Relaxed structures: W(110) on Li3PO4(110) (lithiophosphate structure)

The metal film is strained to fit the substrate, and the learned potential PET-MAD placed it. DFT then relaxed the substrate's upper half and the film's two nearest planes, with the rest of the film rigid.

The substrate's slab alone (36 Li, 48 O and 12 P atoms), relaxed in r2SCAN+rVV10:
96
Lattice="-7.978 0 0 0 -9.6281 0 0 0 30.9215" pbc="T T F"
O -0.697 -9.133 5.542
Li -0.429 -7.266 5.5
O -0.697 -4.319 5.542
Li -0.429 -2.452 5.5
Li -6.888 -4.865 5.764
Li -6.888 -0.051 5.764
O -6.638 -6.725 5.896
O -6.638 -1.911 5.896
O -3.081 -9.1 6.429
Li -3.347 -7.255 6.387
O -3.081 -4.286 6.429
Li -3.347 -2.441 6.387
O -1.699 -6.38 6.589
P -1.663 -4.824 6.629
O -1.699 -1.566 6.589
P -1.663 -0.01 6.629
O -6.134 -8.795 7.226
O -6.134 -3.981 7.226
P -6.155 -7.252 7.259
P -6.155 -2.438 7.259
Li -4.468 -9.62 7.633
O -4.726 -6.739 7.559
Li -4.468 -4.806 7.633
O -4.726 -1.925 7.559
O -1.143 -9.197 8.03
O -1.143 -4.383 8.03
Li -1.027 -7.213 8.252
Li -1.027 -2.399 8.252
O -7.118 -6.779 8.376
O -7.118 -1.965 8.376
Li -7.283 -9.622 8.583
Li -7.283 -4.808 8.583
Li -3.927 -7.223 9.32
Li -3.927 -2.409 9.32
O -4.097 -9.18 9.508
O -4.097 -4.366 9.508
Li -2.206 -4.819 9.596
Li -2.206 -0.005 9.596
O -2.061 -6.758 9.834
O -2.061 -1.944 9.834
Li -6.733 -7.229 10.225
Li -6.733 -2.415 10.225
O -6.485 -9.16 10.342
O -6.485 -4.346 10.342
O -5.071 -6.403 10.638
P -5.052 -4.86 10.617
O -5.071 -1.589 10.638
P -5.052 -0.046 10.617
O -1.557 -8.81 11.192
P -1.575 -7.267 11.214
O -1.557 -3.996 11.192
P -1.575 -2.453 11.214
O -0.142 -6.753 11.488
O -0.142 -1.939 11.488
Li -7.872 -4.822 11.606
Li -7.872 -0.008 11.606
O -4.568 -9.166 11.998
O -4.568 -4.352 11.998
Li -4.419 -7.227 12.234
Li -4.419 -2.413 12.234
O -2.529 -6.775 12.323
O -2.529 -1.961 12.323
Li -2.699 -4.817 12.51
Li -2.699 -0.003 12.51
Li -7.323 -7.217 13.247
Li -7.323 -2.403 13.247
O -7.49 -9.187 13.456
O -7.49 -4.373 13.456
Li -5.601 -9.623 13.577
Li -5.601 -4.809 13.577
O -5.484 -6.791 13.796
O -5.484 -1.977 13.796
Li -2.158 -7.216 14.197
Li -2.158 -2.402 14.197
O -1.903 -9.15 14.277
O -1.903 -4.336 14.277
O -0.493 -6.391 14.605
P -0.472 -4.847 14.574
O -0.493 -1.577 14.605
P -0.472 -0.033 14.574
O -4.93 -8.789 15.237
P -4.966 -7.233 15.197
O -4.93 -3.975 15.237
P -4.966 -2.419 15.197
O -3.548 -6.694 15.399
Li -3.281 -4.85 15.45
O -3.548 -1.881 15.399
Li -3.281 -0.036 15.45
O -7.965 -9.137 15.937
O -7.965 -4.323 15.937
Li -7.719 -7.275 16.072
Li -7.719 -2.461 16.072
O -5.932 -6.727 16.282
Li -6.194 -4.862 16.332
O -5.932 -1.913 16.282
Li -6.194 -0.049 16.332

The strained film alone (44 W atoms), relaxed in r2SCAN+rVV10:
44
Lattice="-7.978 0 0 0 -9.6281 0 0 0 30.9215" pbc="T T F"
W -4.581 -9.512 18.598
W -7.482 -8.637 18.598
W -2.405 -7.761 18.598
W -5.306 -6.886 18.598
W -0.229 -6.011 18.598
W -3.13 -5.135 18.598
W -6.031 -4.26 18.598
W -0.954 -3.385 18.598
W -3.856 -2.51 18.598
W -6.757 -1.634 18.598
W -1.68 -0.759 18.598
W -6.029 -9.075 20.762
W -0.952 -8.199 20.762
W -3.853 -7.324 20.762
W -6.754 -6.449 20.762
W -1.677 -5.573 20.762
W -4.578 -4.698 20.762
W -7.479 -3.823 20.762
W -2.402 -2.948 20.762
W -5.303 -2.072 20.762
W -0.227 -1.197 20.762
W -3.128 -0.322 20.762
W -4.578 -9.512 23.016
W -7.479 -8.636 23.016
W -2.402 -7.761 23.016
W -5.303 -6.886 23.016
W -0.226 -6.011 23.016
W -3.127 -5.135 23.016
W -6.028 -4.26 23.016
W -0.951 -3.385 23.016
W -3.852 -2.51 23.016
W -6.753 -1.634 23.016
W -1.677 -0.759 23.016
W -6.028 -9.074 25.251
W -0.951 -8.199 25.251
W -3.852 -7.324 25.251
W -6.753 -6.448 25.251
W -1.677 -5.573 25.251
W -4.578 -4.698 25.251
W -7.479 -3.822 25.251
W -2.402 -2.947 25.251
W -5.303 -2.072 25.251
W -0.226 -1.197 25.251
W -3.127 -0.321 25.251
